Relaxed structures: Au(001) on Sb2O3(100) (valentinite structure)

The metal film is strained to fit the substrate, and the learned potential PET-MAD placed it. DFT then relaxed the substrate's upper half and the film's two nearest planes, with the rest of the film rigid.

The interface (32 Au, 24 O and 16 Sb atoms), relaxed in r2SCAN+rVV10:
72
Lattice="0 5.3895 0 -12.3666 0 0 0 0 28.6768" pbc="T T F"
Sb -10.75 0.977 5.501
Sb -7.805 3.672 5.5
O -6.862 1.998 6.046
O -11.693 4.693 6.047
O -9.131 0.167 6.309
O -9.425 2.862 6.309
O -11.635 1.888 7.042
O -6.919 4.584 7.04
Sb -7.651 0.999 7.525
Sb -10.904 3.694 7.527
Sb -1.578 1.716 7.853
Sb -4.608 4.412 7.855
O -5.47 0.794 8.401
O -0.717 3.489 8.399
O -3.081 2.593 8.913
O -3.106 5.287 8.916
O -0.725 0.786 9.392
O -5.461 3.481 9.393
Sb -4.608 1.731 9.948
Sb -1.575 4.426 9.948
Sb -10.745 0.973 10.451
Sb -7.808 3.666 10.451
O -6.924 1.927 10.99
O -11.631 4.623 10.988
O -9.239 0.105 11.488
O -9.318 2.8 11.485
O -11.649 1.896 11.996
O -6.908 4.588 11.998
Sb -7.736 0.994 12.554
Sb -10.818 3.691 12.553
Sb -1.449 1.693 12.749
Sb -4.74 4.388 12.749
O -5.441 0.821 13.246
O -0.75 3.517 13.245
O -2.959 2.56 13.914
O -3.231 5.254 13.913
O -0.714 0.72 14.299
O -5.476 3.416 14.299
Sb -4.541 1.709 14.791
Sb -1.651 4.403 14.79
Au -6.566 1.335 16.783
Au -9.404 1.356 16.797
Au -11.989 4.033 16.779
Au -9.154 4.05 16.796
Au -12.252 1.347 16.872
Au -6.309 4.039 16.873
Au -2.984 1.41 17.11
Au -3.21 4.105 17.11
Au -10.786 0.004 18.976
Au -7.782 0.009 18.976
Au -4.77 0.042 18.986
Au -1.445 0.033 18.996
Au -10.778 2.704 18.974
Au -7.774 2.698 18.977
Au -4.749 2.727 18.996
Au -1.424 2.737 18.987
Au -9.278 1.371 21.045
Au -6.187 1.371 21.045
Au -3.095 1.371 21.045
Au -0.004 1.371 21.045
Au -9.278 4.066 21.045
Au -6.187 4.066 21.045
Au -3.095 4.066 21.045
Au -0.004 4.066 21.045
Au -10.824 0.024 23.095
Au -7.733 0.024 23.095
Au -4.641 0.024 23.095
Au -1.549 0.024 23.095
Au -10.824 2.719 23.095
Au -7.733 2.719 23.095
Au -4.641 2.719 23.095
Au -1.549 2.719 23.095

The strained film alone (32 Au atoms), relaxed in r2SCAN+rVV10:
32
Lattice="0 5.3895 0 -12.3666 0 0 0 0 28.6768" pbc="T T F"
Au -9.305 1.364 16.946
Au -9.253 4.059 16.949
Au -12.357 1.362 16.972
Au -6.252 1.367 16.952
Au -3.09 1.369 16.96
Au -12.311 4.057 16.955
Au -6.195 4.062 16.973
Au -3.094 4.064 16.96
Au -10.817 0.022 18.995
Au -7.742 0.024 18.996
Au -4.647 0.028 18.97
Au -1.554 0.028 18.985
Au -10.81 2.716 18.995
Au -7.734 2.719 18.995
Au -4.633 2.721 18.983
Au -1.539 2.724 18.969
Au -9.278 1.371 21.045
Au -6.187 1.371 21.045
Au -3.095 1.371 21.045
Au -0.004 1.371 21.045
Au -9.278 4.066 21.045
Au -6.187 4.066 21.045
Au -3.095 4.066 21.045
Au -0.004 4.066 21.045
Au -10.824 0.024 23.095
Au -7.733 0.024 23.095
Au -4.641 0.024 23.095
Au -1.549 0.024 23.095
Au -10.824 2.719 23.095
Au -7.733 2.719 23.095
Au -4.641 2.719 23.095
Au -1.549 2.719 23.095

The substrate's slab alone (24 O and 16 Sb atoms), relaxed in r2SCAN+rVV10:
40
Lattice="0 5.3895 0 -12.3666 0 0 0 0 28.6768" pbc="T T F"
Sb -10.75 0.977 5.501
Sb -7.805 3.672 5.5
O -6.862 1.998 6.046
O -11.693 4.693 6.047
O -9.131 0.167 6.309
O -9.425 2.862 6.309
O -11.635 1.888 7.042
O -6.919 4.584 7.039
Sb -7.651 0.999 7.525
Sb -10.904 3.694 7.527
Sb -1.578 1.716 7.853
Sb -4.608 4.412 7.855
O -5.47 0.794 8.401
O -0.717 3.489 8.399
O -3.081 2.593 8.913
O -3.106 5.287 8.916
O -0.725 0.786 9.392
O -5.461 3.481 9.393
Sb -4.608 1.731 9.948
Sb -1.575 4.426 9.948
Sb -10.748 0.967 10.378
Sb -7.805 3.659 10.38
O -6.918 1.918 10.925
O -11.635 4.613 10.921
O -9.229 0.095 11.397
O -9.325 2.79 11.395
O -11.656 1.887 11.918
O -6.899 4.579 11.921
Sb -7.726 0.972 12.475
Sb -10.826 3.668 12.471
Sb -1.46 1.678 12.741
Sb -4.728 4.371 12.743
O -5.45 0.791 13.238
O -0.74 3.489 13.235
O -2.94 2.514 13.966
O -3.25 5.209 13.968
O -0.684 0.675 14.227
O -5.504 3.368 14.229
Sb -4.554 1.7 14.778
Sb -1.634 4.396 14.776

The strained film alone (32 Au atoms), relaxed in r2SCAN+rVV10:
32
Lattice="0 5.3895 0 -12.3666 0 0 0 0 28.6768" pbc="T T F"
Au -12.365 1.493 16.545
Au -9.274 1.493 16.545
Au -6.182 1.493 16.545
Au -3.09 1.493 16.545
Au -12.365 4.188 16.545
Au -9.274 4.188 16.545
Au -6.182 4.188 16.545
Au -3.09 4.188 16.545
Au -10.817 0.147 18.568
Au -7.726 0.147 18.568
Au -4.634 0.147 18.568
Au -1.542 0.147 18.568
Au -10.817 2.842 18.568
Au -7.726 2.842 18.568
Au -4.634 2.842 18.568
Au -1.542 2.842 18.568
Au -12.358 1.5 20.621
Au -9.266 1.5 20.621
Au -6.174 1.5 20.621
Au -3.083 1.5 20.621
Au -12.358 4.195 20.621
Au -9.266 4.195 20.621
Au -6.174 4.195 20.621
Au -3.083 4.195 20.621
Au -10.812 0.153 22.671
Au -7.72 0.153 22.671
Au -4.629 0.153 22.671
Au -1.537 0.153 22.671
Au -10.812 2.847 22.671
Au -7.72 2.847 22.671
Au -4.629 2.847 22.671
Au -1.537 2.847 22.671
